Relaxed point defects in ScPO4 (I41/amd)

Each is one defect in a periodic cell, named by the atoms that it adds and removes. Nearby atoms may have rearranged, and its site needn't be the most stable one. Unless it was free, the lattice is the bulk crystal's, which may come from another functional.

One interstitial Co atom (CoO64P16Sc16, charge +1, atomic moments summing to 2 μB), relaxed in r2SCAN:
97
Lattice="6.5904 -6.5904 5.7934 6.5904 6.5904 5.7934 -6.5904 -6.5904 5.7934" pbc="T T T"
Co 1.646 0.002 1.45
O -1.199 -1.694 2.658
O 1.186 -1.63 2.657
P -0.02 -1.651 3.633
Sc 3.348 1.664 3.656
O 3.298 -2.841 4.12
O 3.313 -0.464 4.087
O 0.034 -2.835 4.594
O -0.037 -0.45 4.583
Sc 0.028 -4.943 5.062
P 3.296 -1.639 5.078
O 4.456 -4.919 5.529
O -2.068 -4.826 5.491
O 2.108 1.636 5.521
O 2.097 -4.957 5.553
O 4.48 1.657 5.554
O -4.459 -5.019 5.661
O 2.105 -1.627 6.042
O 4.48 -1.639 6.05
P -3.179 -4.874 6.517
P 3.284 -4.937 6.523
Sc 0 -1.647 6.527
Sc 6.589 -1.626 6.523
P 3.281 1.646 6.515
Sc 6.49 4.846 6.48
O -0.021 -6.121 7
O 6.326 -6.097 7.018
O 0.013 -3.749 7.005
O 6.54 -3.727 6.983
O 6.585 0.448 6.992
O 6.603 2.812 6.99
O -3.032 -6.099 7.474
O 3.312 -6.121 7.496
O -3.247 -3.729 7.513
O 3.28 -3.749 7.489
O 3.282 0.463 7.49
O 3.266 2.833 7.486
Sc -3.199 -8.335 8.015
Sc 3.282 -8.233 7.975
P 0.008 -4.937 7.972
P 6.472 -4.873 7.978
Sc 3.293 -1.646 7.967
P 6.589 1.629 7.966
O 1.205 -8.225 8.448
O -1.189 -1.64 8.444
O 7.771 -1.64 8.441
O -1.154 -8.262 8.45
O 5.397 -1.66 8.458
O 1.186 -1.627 8.453
O 7.752 -5.018 8.831
O 1.195 -4.955 8.942
O 5.4 1.645 8.926
O 7.774 1.628 8.939
O -1.165 -4.918 8.966
O 5.36 -4.83 9.005
P 0.028 -8.241 9.424
Sc 3.266 -4.943 9.433
P 6.59 -1.651 9.421
P -0.004 -1.639 9.416
Sc 3.302 1.65 9.389
Sc 9.871 1.633 9.423
O 3.257 -9.433 9.9
O 3.305 -7.055 9.894
O 3.26 -2.835 9.897
O 9.852 -2.836 9.892
O 9.878 -0.463 9.898
O 3.329 -0.45 9.914
O 0.027 -9.426 10.396
O 0.005 -7.053 10.389
O -0.008 -2.841 10.375
O 6.626 -2.843 10.388
O -0.021 -0.464 10.407
O 6.577 -0.465 10.396
Sc -0.059 -11.516 10.84
P 3.292 -8.241 10.868
Sc 0.012 -4.957 10.865
Sc 6.578 -4.94 10.898
P 3.312 -1.652 10.861
P 9.854 -1.651 10.863
O 2.108 -4.96 11.35
O 4.482 -4.944 11.363
O 4.486 -8.253 11.83
O 2.111 -8.234 11.847
O 4.49 -1.696 11.837
O 11.036 -1.673 11.837
O 2.105 -1.634 11.837
O 8.678 -1.632 11.841
P 3.293 -4.961 12.323
Sc 6.6 -1.643 12.314
O 6.6 -6.127 12.798
O 6.616 -3.759 12.801
O 3.296 -6.144 13.294
O 3.279 -3.78 13.301
Sc 3.293 -8.217 13.765
P 6.6 -4.944 13.773
O 5.402 -4.935 14.734
O 7.773 -4.954 14.767

One interstitial Co atom (CoO64P16Sc16, charge -1), loosely relaxed in r2SCAN:
97
Lattice="6.5904 -6.5904 5.7934 6.5904 6.5904 5.7934 -6.5904 -6.5904 5.7934" pbc="T T T"
O 1.185 -1.653 2.62
O -1.183 -1.635 2.629
P -0.006 -1.653 3.605
Sc 3.295 1.64 3.639
O 3.294 -2.865 4.112
O 3.288 -0.494 4.16
O -0.014 -2.849 4.565
O 0.046 -0.479 4.584
Sc -0.105 -4.959 5.093
P 3.295 -1.689 5.101
O -4.522 -4.533 5.278
O 4.438 -4.935 5.506
O -2.271 -5.066 5.566
O 2.067 -4.942 5.569
O 2.111 1.608 5.613
O 4.494 1.628 5.554
O 2.108 -1.71 6.069
O 4.483 -1.698 6.066
Sc 6.505 4.886 6.448
P -3.566 -4.981 6.485
P 3.281 -4.95 6.506
Sc -0.008 -1.66 6.494
Sc 6.595 -1.722 6.535
P 3.316 1.62 6.538
O 6.401 -6.195 6.807
O -0.017 -6.145 7.004
O -0.047 -3.779 6.973
O 6.645 -3.793 6.989
O 6.592 0.425 7.01
O 6.573 2.8 6.994
Co -4.95 -6.392 7.231
O 3.296 -6.145 7.47
O -3.366 -3.792 7.486
O 3.326 -3.778 7.502
O 3.337 0.433 7.506
O 3.328 2.823 7.491
O -3.123 -6.194 7.67
Sc -3.229 -8.292 8.029
Sc 3.3 -8.239 7.956
P -0.001 -4.951 7.969
P 6.846 -4.984 7.989
Sc 3.285 -1.659 7.98
P 6.585 1.617 7.973
O -1.164 -8.247 8.442
O -1.205 -1.699 8.408
O 1.17 -1.709 8.405
O 5.382 -1.645 8.448
O 1.2 -8.263 8.452
O 7.754 -1.671 8.472
O 5.55 -5.07 8.909
O 1.211 -4.943 8.907
O 7.77 1.638 8.942
O -1.158 -4.936 8.969
O 5.4 1.629 8.951
O 7.805 -4.54 9.196
P 0.013 -8.25 9.422
Sc 3.384 -4.959 9.38
P -0.016 -1.69 9.373
P 6.556 -1.638 9.431
Sc 9.859 1.615 9.409
Sc 3.277 1.682 9.419
O 3.397 -9.367 9.821
O 3.289 -7.023 9.887
O 3.286 -2.847 9.912
O 9.907 -2.842 9.885
O 3.23 -0.476 9.892
O 9.855 -0.474 9.878
O -0.01 -0.495 10.315
O -0.04 -9.433 10.383
O 0.014 -7.065 10.39
O -0.014 -2.865 10.363
O 6.473 -2.778 10.447
O 6.58 -0.433 10.38
Sc -0.015 -11.541 10.836
P 3.312 -8.227 10.838
Sc 6.593 -4.911 10.845
P 9.855 -1.659 10.846
Sc 0.011 -4.976 10.86
P 3.285 -1.649 10.87
O 2.1 -4.953 11.325
O 4.469 -4.96 11.316
O 2.113 -8.261 11.795
O 4.485 -8.233 11.822
O 8.669 -1.671 11.816
O 11.033 -1.656 11.825
O 4.461 -1.633 11.845
O 2.094 -1.645 11.859
P 3.284 -4.972 12.295
Sc 6.569 -1.649 12.312
O 6.532 -6.157 12.762
O 6.542 -3.767 12.775
O 3.278 -6.164 13.259
O 3.298 -3.79 13.273
Sc 3.273 -8.31 13.734
P 6.554 -4.97 13.729
O 5.376 -4.962 14.713
O 7.758 -4.981 14.655

One interstitial Co atom (CoO64P16Sc16, charge -3, atomic moments summing to 1.9 μB), loosely relaxed in r2SCAN:
97
Lattice="6.5904 -6.5904 5.7934 6.5904 6.5904 5.7934 -6.5904 -6.5904 5.7934" pbc="T T T"
O 1.398 -1.99 2.259
O -1.182 -1.628 2.695
Co 1.375 -0.001 2.876
Sc 3.302 1.736 3.724
P -0.049 -1.291 3.773
O 3.251 -2.809 4.069
O 3.323 -0.433 4.078
O 0.038 -2.67 4.631
Sc -0.016 -4.797 5.036
P 3.272 -1.627 5.035
O 4.354 -4.756 5.427
O -4.488 -5.026 5.541
O 2.029 -4.937 5.528
O -2.125 -4.925 5.562
O 4.529 1.656 5.587
O 2.154 1.621 5.728
O 4.468 -1.664 6.008
O 2.104 -1.563 6.027
P -3.321 -4.961 6.534
P 3.24 -4.901 6.465
Sc 6.575 -1.791 6.532
Sc -0.079 -1.628 6.543
O 5.917 -6.17 6.606
P 3.377 1.651 6.596
Sc 6.681 4.961 6.584
O 6.628 -3.922 6.937
O 6.541 2.772 6.931
O -0.007 -6.127 6.981
O 0.003 -3.76 6.992
O 6.588 0.41 7.026
O 3.288 -6.103 7.421
O -3.273 -6.156 7.491
O -3.342 -3.777 7.497
O 3.242 -3.735 7.455
O 3.421 0.461 7.557
O 3.387 2.843 7.558
Sc -3.288 -8.327 7.844
P 6.532 -5.304 7.788
Sc 3.304 -1.645 7.918
P 6.589 1.636 7.945
Sc 3.385 -8.229 7.985
P 0.02 -4.952 7.961
O -1.153 -8.248 8.422
O 1.222 -8.216 8.45
O -1.176 -1.687 8.446
O 1.221 -1.716 8.419
O 5.431 -1.695 8.405
O 7.789 -1.671 8.459
O 1.223 -4.964 8.913
O 5.408 -4.965 8.873
O -1.154 -4.933 8.939
O 7.789 1.672 8.901
O 5.429 1.695 8.958
O 7.991 -4.612 9.311
P 0.02 -8.228 9.402
Sc 3.384 -4.951 9.377
P 0.038 -1.68 9.397
P 6.591 -1.636 9.417
Sc 3.304 1.645 9.444
Sc 9.867 1.685 9.376
O 3.385 -2.842 9.806
O 3.42 -0.461 9.807
O 3.244 -9.445 9.909
O 3.291 -7.074 9.939
O 9.943 -2.777 9.896
O 9.92 -0.417 9.92
O 0.067 -0.454 10.278
O 6.59 -0.41 10.336
O 0.003 -9.42 10.37
O -0.007 -7.052 10.382
O 0.024 -2.856 10.372
O 6.543 -2.774 10.429
Sc -0.081 -11.552 10.817
O 5.934 -7.009 10.753
Sc 6.683 -4.958 10.779
P 3.377 -1.65 10.769
P 3.241 -8.276 10.894
Sc 0.024 -4.956 10.854
P 9.918 -1.614 10.885
O 2.119 -4.958 11.327
O 4.494 -4.897 11.298
O 2.156 -1.621 11.639
O 2.033 -8.241 11.834
O 4.532 -1.655 11.775
O 8.711 -1.633 11.828
O 4.355 -8.415 11.934
O 11.083 -1.696 11.856
P 3.328 -4.976 12.268
Sc 6.617 -1.631 12.298
O 6.614 -3.732 12.782
O 6.655 -6.135 12.877
O 3.328 -6.169 13.237
O 3.355 -3.814 13.259
Sc 3.278 -8.272 13.783
P 6.628 -4.909 13.757
O 5.415 -4.902 14.709
O 7.81 -4.871 14.735

One interstitial Co atom (CoO64P16Sc16, charge -2, atomic moments summing to 1 μB), loosely relaxed in r2SCAN:
97
Lattice="6.5904 -6.5904 5.7934 6.5904 6.5904 5.7934 -6.5904 -6.5904 5.7934" pbc="T T T"
O -1.173 -1.672 2.639
O 1.195 -1.701 2.651
P 0.002 -1.682 3.616
Sc 3.316 1.616 3.606
O 3.293 -2.863 4.122
O 3.28 -0.491 4.215
O -0.025 -2.868 4.591
O 0.047 -0.498 4.586
Sc -0.135 -4.97 5.105
P 3.292 -1.703 5.122
O 4.432 -4.912 5.494
O -2.274 -5.056 5.553
O 2.06 -4.942 5.577
O 2.112 1.615 5.613
O 4.503 1.641 5.555
O 2.104 -1.733 6.091
O 4.48 -1.713 6.088
P -3.621 -4.947 6.439
P 3.284 -4.944 6.499
Sc -0.011 -1.668 6.499
Sc 6.591 -1.736 6.525
P 3.319 1.624 6.531
Sc 6.482 4.883 6.459
O 6.218 -6.26 6.856
Co -5.044 -6.368 7.031
O -0.017 -6.155 7.016
O -0.038 -3.788 6.983
O 6.581 -3.785 6.995
O 6.596 0.412 7.01
O 6.585 2.784 6.993
O 3.306 -6.14 7.464
O -3.345 -3.779 7.479
O 3.326 -3.777 7.508
O 3.348 0.433 7.491
O 3.325 2.827 7.488
O -3.078 -6.222 7.754
Sc 3.312 -8.223 7.948
Sc -3.23 -8.222 8.046
P 0.012 -4.959 7.978
P 6.83 -5.007 7.955
Sc 3.283 -1.651 7.991
P 6.596 1.606 7.975
O -1.155 -8.27 8.44
O -1.208 -1.719 8.408
O 1.166 -1.709 8.411
O 1.209 -8.27 8.463
O 7.75 -1.679 8.464
O 5.378 -1.648 8.459
O 5.548 -5.051 8.932
O 1.232 -4.955 8.905
O 5.407 1.624 8.945
O 7.777 1.624 8.945
O -1.133 -4.924 8.988
O 7.811 -4.622 9.173
P 0.015 -8.264 9.426
Sc 3.408 -4.942 9.382
P -0.022 -1.701 9.378
P 6.559 -1.647 9.431
Sc 9.878 1.627 9.411
Sc 3.28 1.724 9.415
O 3.46 -9.314 9.791
O 3.299 -6.988 9.887
O 3.274 -2.828 9.92
O 9.878 -2.845 9.876
O 3.23 -0.453 9.879
O 9.853 -0.474 9.881
O -0.034 -0.507 10.313
O -0.048 -9.44 10.388
O 0.004 -7.071 10.386
O -0.008 -2.877 10.363
O 6.494 -2.792 10.443
O 6.581 -0.445 10.384
P 3.327 -8.199 10.828
Sc 6.606 -4.927 10.839
P 9.839 -1.666 10.84
Sc 0.065 -11.579 10.9
Sc 0.021 -4.981 10.863
P 3.28 -1.619 10.866
O 2.11 -10.914 11.002
O 2.106 -4.943 11.33
O 4.477 -4.94 11.323
O 2.121 -8.238 11.776
O 4.489 -8.21 11.825
O 8.656 -1.665 11.815
O 11.013 -1.69 11.82
O 2.084 -1.603 11.849
O 4.459 -1.617 11.836
P 3.291 -4.954 12.302
Sc 6.564 -1.664 12.321
O 6.529 -6.168 12.756
O 6.56 -3.779 12.782
O 3.285 -6.152 13.26
O 3.299 -3.77 13.274
Sc 3.272 -8.324 13.725
P 6.559 -4.985 13.735
O 7.771 -5.021 14.647
O 5.384 -4.973 14.713

One interstitial Co atom (CoO64P16Sc16, atomic moments summing to 1.1 μB), loosely relaxed in r2SCAN:
97
Lattice="6.5904 -6.5904 5.7934 6.5904 6.5904 5.7934 -6.5904 -6.5904 5.7934" pbc="T T T"
O -1.178 -1.641 2.614
O 1.194 -1.638 2.643
P -0.013 -1.655 3.611
Sc 3.368 1.62 3.614
O 3.307 -2.879 4.133
O 3.311 -0.5 4.153
O -0.01 -2.848 4.566
O -0.021 -0.47 4.578
Sc -0.089 -4.966 5.084
P 3.293 -1.689 5.104
O -4.532 -4.631 5.336
O -2.222 -5.021 5.525
O 2.075 -4.972 5.55
O 4.459 -4.963 5.542
O 2.092 1.62 5.529
O 4.478 1.641 5.549
O 2.094 -1.691 6.057
O 4.475 -1.689 6.08
P -3.465 -5.011 6.492
P 3.269 -4.958 6.512
Sc -0.015 -1.664 6.512
Sc 6.584 -1.635 6.513
P 3.275 1.63 6.506
Sc 6.527 4.874 6.48
O -0.026 -6.136 7.015
O 6.535 -6.105 6.977
O -0.027 -3.767 6.976
O 6.538 -3.726 6.992
O 6.567 0.45 6.993
O 6.582 2.819 6.998
Co -4.717 -6.483 7.342
O 3.288 -6.143 7.488
O -3.35 -3.812 7.5
O 3.27 -3.77 7.486
O 3.279 0.445 7.476
O 3.274 2.827 7.465
O -2.88 -6.198 7.664
Sc -3.17 -8.322 8.039
Sc 3.299 -8.239 7.955
P -0.003 -4.937 7.968
P 6.515 -4.887 7.963
Sc 3.278 -1.653 7.977
P 6.574 1.63 7.972
O -1.131 -8.285 8.43
O -1.203 -1.67 8.447
O 1.166 -1.644 8.429
O 7.759 -1.643 8.425
O 1.221 -8.241 8.451
O 5.384 -1.655 8.46
O 7.735 -4.992 8.904
O 1.199 -4.943 8.919
O 5.355 -4.912 8.94
O 5.385 1.638 8.937
O 7.754 1.623 8.944
O -1.142 -4.874 8.99
P 0.035 -8.242 9.415
Sc 3.26 -4.948 9.416
P 6.583 -1.655 9.411
P -0.011 -1.648 9.408
Sc 9.848 1.603 9.417
Sc 3.266 1.68 9.411
O 3.369 -9.383 9.827
O 3.309 -7.031 9.899
O 9.863 -2.856 9.883
O 3.233 -2.844 9.903
O 3.268 -0.469 9.89
O 9.867 -0.484 9.875
O -0.004 -9.416 10.391
O 0.001 -7.048 10.374
O 6.609 -2.853 10.368
O 0.014 -2.832 10.389
O -0.015 -0.462 10.383
O 6.583 -0.476 10.393
Sc -0.012 -11.499 10.79
P 3.309 -8.239 10.844
P 9.861 -1.666 10.845
Sc 6.574 -4.955 10.866
Sc 0 -4.948 10.866
P 3.293 -1.65 10.861
O 2.088 -4.966 11.341
O 4.46 -4.951 11.335
O 2.108 -8.262 11.799
O 4.481 -8.263 11.835
O 4.488 -1.697 11.811
O 8.684 -1.657 11.826
O 11.052 -1.666 11.814
O 2.102 -1.608 11.856
P 3.278 -4.979 12.312
Sc 6.594 -1.653 12.301
O 6.532 -6.145 12.756
O 6.56 -3.769 12.752
O 3.278 -6.173 13.269
O 3.271 -3.799 13.29
Sc 3.278 -8.308 13.735
P 6.549 -4.956 13.723
O 7.742 -4.966 14.669
O 5.372 -4.941 14.707

One interstitial Co atom (CoO64P16Sc16, charge +2, atomic moments summing to 2.9 μB), loosely relaxed in r2SCAN:
97
Lattice="6.5904 -6.5904 5.7934 6.5904 6.5904 5.7934 -6.5904 -6.5904 5.7934" pbc="T T T"
O -1.203 -1.708 2.628
O 1.175 -1.566 2.596
P -0.023 -1.639 3.605
Sc 3.36 1.665 3.656
O 3.292 -2.858 4.112
O 3.312 -0.492 4.058
O 0.06 -2.831 4.55
O -0.045 -0.447 4.559
Sc 0.022 -4.95 5.051
P 3.289 -1.648 5.074
O 4.446 -4.936 5.517
O -2.088 -4.837 5.468
O 2.107 1.621 5.502
O 4.476 1.651 5.545
O 2.088 -4.965 5.553
O -4.488 -5.048 5.703
O 2.098 -1.634 6.032
O 4.477 -1.647 6.037
Sc 6.393 4.749 6.444
P -3.18 -4.858 6.507
P 3.278 -4.945 6.519
Sc -0.008 -1.658 6.513
Sc 6.584 -1.635 6.52
P 3.273 1.635 6.504
O -0.04 -6.132 6.986
O 6.37 -6.093 6.992
O -0.002 -3.756 6.989
O 6.493 -3.725 6.969
O 6.576 0.433 6.979
O 6.61 2.789 6.978
Co -4.949 -6.559 7.232
O -3.091 -6.09 7.482
O 3.317 -6.132 7.488
O 3.281 -3.757 7.486
O -3.214 -3.723 7.506
O 3.274 0.455 7.481
O 3.255 2.824 7.473
Sc -3.117 -8.429 8.033
Sc 3.263 -8.237 7.977
P 0 -4.945 7.956
P 6.459 -4.861 7.967
Sc 3.286 -1.658 7.962
P 6.584 1.605 7.959
O -1.141 -8.28 8.446
O 1.206 -8.23 8.433
O 7.759 -1.651 8.429
O -1.199 -1.647 8.439
O 1.181 -1.633 8.444
O 5.381 -1.671 8.456
O 7.769 -5.053 8.768
O 1.191 -4.965 8.922
O 5.393 1.639 8.912
O 7.769 1.607 8.929
O -1.168 -4.935 8.959
O 5.368 -4.838 9.006
P 0.045 -8.254 9.422
Sc 3.256 -4.949 9.424
P 6.579 -1.662 9.412
P -0.011 -1.648 9.402
Sc 3.3 1.644 9.362
Sc 9.856 1.6 9.425
O 3.245 -9.446 9.89
O 3.301 -7.065 9.881
O 3.217 -2.83 9.925
O 9.832 -2.848 9.882
O 9.86 -0.475 9.888
O 3.324 -0.445 9.915
O 0.035 -9.44 10.386
O 0.008 -7.066 10.381
O -0.013 -2.859 10.364
O 6.624 -2.857 10.378
O -0.033 -0.492 10.418
O 6.568 -0.476 10.388
Sc -0.081 -11.517 10.818
Sc 0.014 -4.991 10.843
P 9.822 -1.663 10.846
P 3.29 -8.251 10.856
Sc 6.569 -4.947 10.905
P 3.302 -1.637 10.869
O 2.101 -4.983 11.339
O 4.477 -4.95 11.356
O 4.487 -8.26 11.813
O 2.11 -8.242 11.839
O 4.48 -1.707 11.847
O 11.008 -1.69 11.822
O 8.661 -1.64 11.835
O 2.103 -1.562 11.877
P 3.285 -4.984 12.309
Sc 6.604 -1.647 12.292
O 6.595 -6.136 12.786
O 6.614 -3.767 12.795
O 3.294 -6.157 13.289
O 3.259 -3.801 13.291
Sc 3.286 -8.224 13.748
P 6.596 -4.956 13.764
O 5.393 -4.941 14.722
O 7.763 -4.97 14.766

One interstitial Co atom (CoO64P16Sc16, charge +4, atomic moments summing to 0.9 μB), loosely relaxed in r2SCAN:
97
Lattice="6.5904 -6.5904 5.7934 6.5904 6.5904 5.7934 -6.5904 -6.5904 5.7934" pbc="T T T"
Co 1.639 0.102 1.444
O -1.162 -1.674 2.623
O 1.235 -1.413 2.599
P 0.007 -1.58 3.604
Sc 3.397 1.664 3.689
O 3.295 -2.859 4.119
O 3.339 -0.483 4.095
O 0.138 -2.801 4.501
O -0.037 -0.409 4.581
Sc 0.032 -4.949 5.039
P 3.303 -1.655 5.088
O 4.445 -4.955 5.538
O -2.131 -4.893 5.474
O 2.1 1.627 5.477
O 4.483 1.668 5.544
O 2.086 -4.957 5.564
O -4.558 -5.177 5.907
O 2.108 -1.637 6.044
O 4.487 -1.667 6.055
Sc 6.403 4.779 6.42
P 3.272 -4.949 6.533
Sc 0.003 -1.655 6.509
Sc 6.584 -1.632 6.519
P 3.266 1.644 6.483
P -3.157 -4.907 6.559
O 6.461 -3.761 6.946
O 6.391 -6.177 6.957
O -0.034 -6.134 6.97
O -0.008 -3.761 6.967
O 6.565 0.442 6.982
O 6.643 2.814 6.991
O -3.113 -6.178 7.517
O 3.312 -6.134 7.504
O -3.181 -3.762 7.529
O 3.287 -3.761 7.507
O 3.273 0.461 7.457
O 3.246 2.829 7.456
P 0.007 -4.949 7.941
P 6.436 -4.906 7.916
Sc 3.272 -8.233 7.972
Sc 3.276 -1.655 7.966
P 6.599 1.619 7.956
Sc -3.125 -8.402 8.054
O -1.138 -8.278 8.446
O 1.214 -8.224 8.438
O -1.208 -1.667 8.419
O 7.749 -1.671 8.421
O 1.171 -1.636 8.431
O 5.368 -1.696 8.466
O 7.836 -5.177 8.567
O -1.167 -4.954 8.936
O 1.192 -4.957 8.911
O 7.776 1.591 8.935
O 5.405 1.663 8.914
O 5.409 -4.892 9
Sc 3.333 1.651 9.301
P 0.048 -8.252 9.423
Sc 3.247 -4.949 9.436
P -0.024 -1.654 9.386
P 6.574 -1.681 9.41
Sc 9.85 1.606 9.425
O 3.241 -9.473 9.898
O 3.31 -7.081 9.887
O 9.826 -2.849 9.881
O 9.856 -0.474 9.882
O 3.314 -0.409 9.894
O 3.139 -2.801 9.973
O 0.041 -9.44 10.387
O 0.012 -7.064 10.385
O -0.016 -2.858 10.355
O 6.628 -2.882 10.37
O -0.06 -0.483 10.38
O 6.56 -0.491 10.382
Sc -0.119 -11.517 10.785
Sc 0.02 -4.984 10.843
P 9.82 -1.662 10.845
P 3.295 -8.272 10.858
P 3.27 -1.58 10.87
Sc 6.536 -4.94 10.967
O 2.094 -5 11.333
O 4.464 -4.926 11.354
O 2.119 -8.263 11.847
O 4.501 -8.286 11.802
O 11.006 -1.688 11.821
O 8.655 -1.634 11.83
O 4.44 -1.674 11.851
O 2.043 -1.413 11.876
P 3.271 -4.972 12.313
Sc 6.597 -1.642 12.296
O 6.597 -6.13 12.81
O 6.623 -3.762 12.812
O 3.304 -6.149 13.286
O 3.227 -3.778 13.278
Sc 3.285 -8.222 13.749
P 6.603 -4.948 13.785
O 5.386 -4.924 14.724
O 7.769 -4.964 14.791
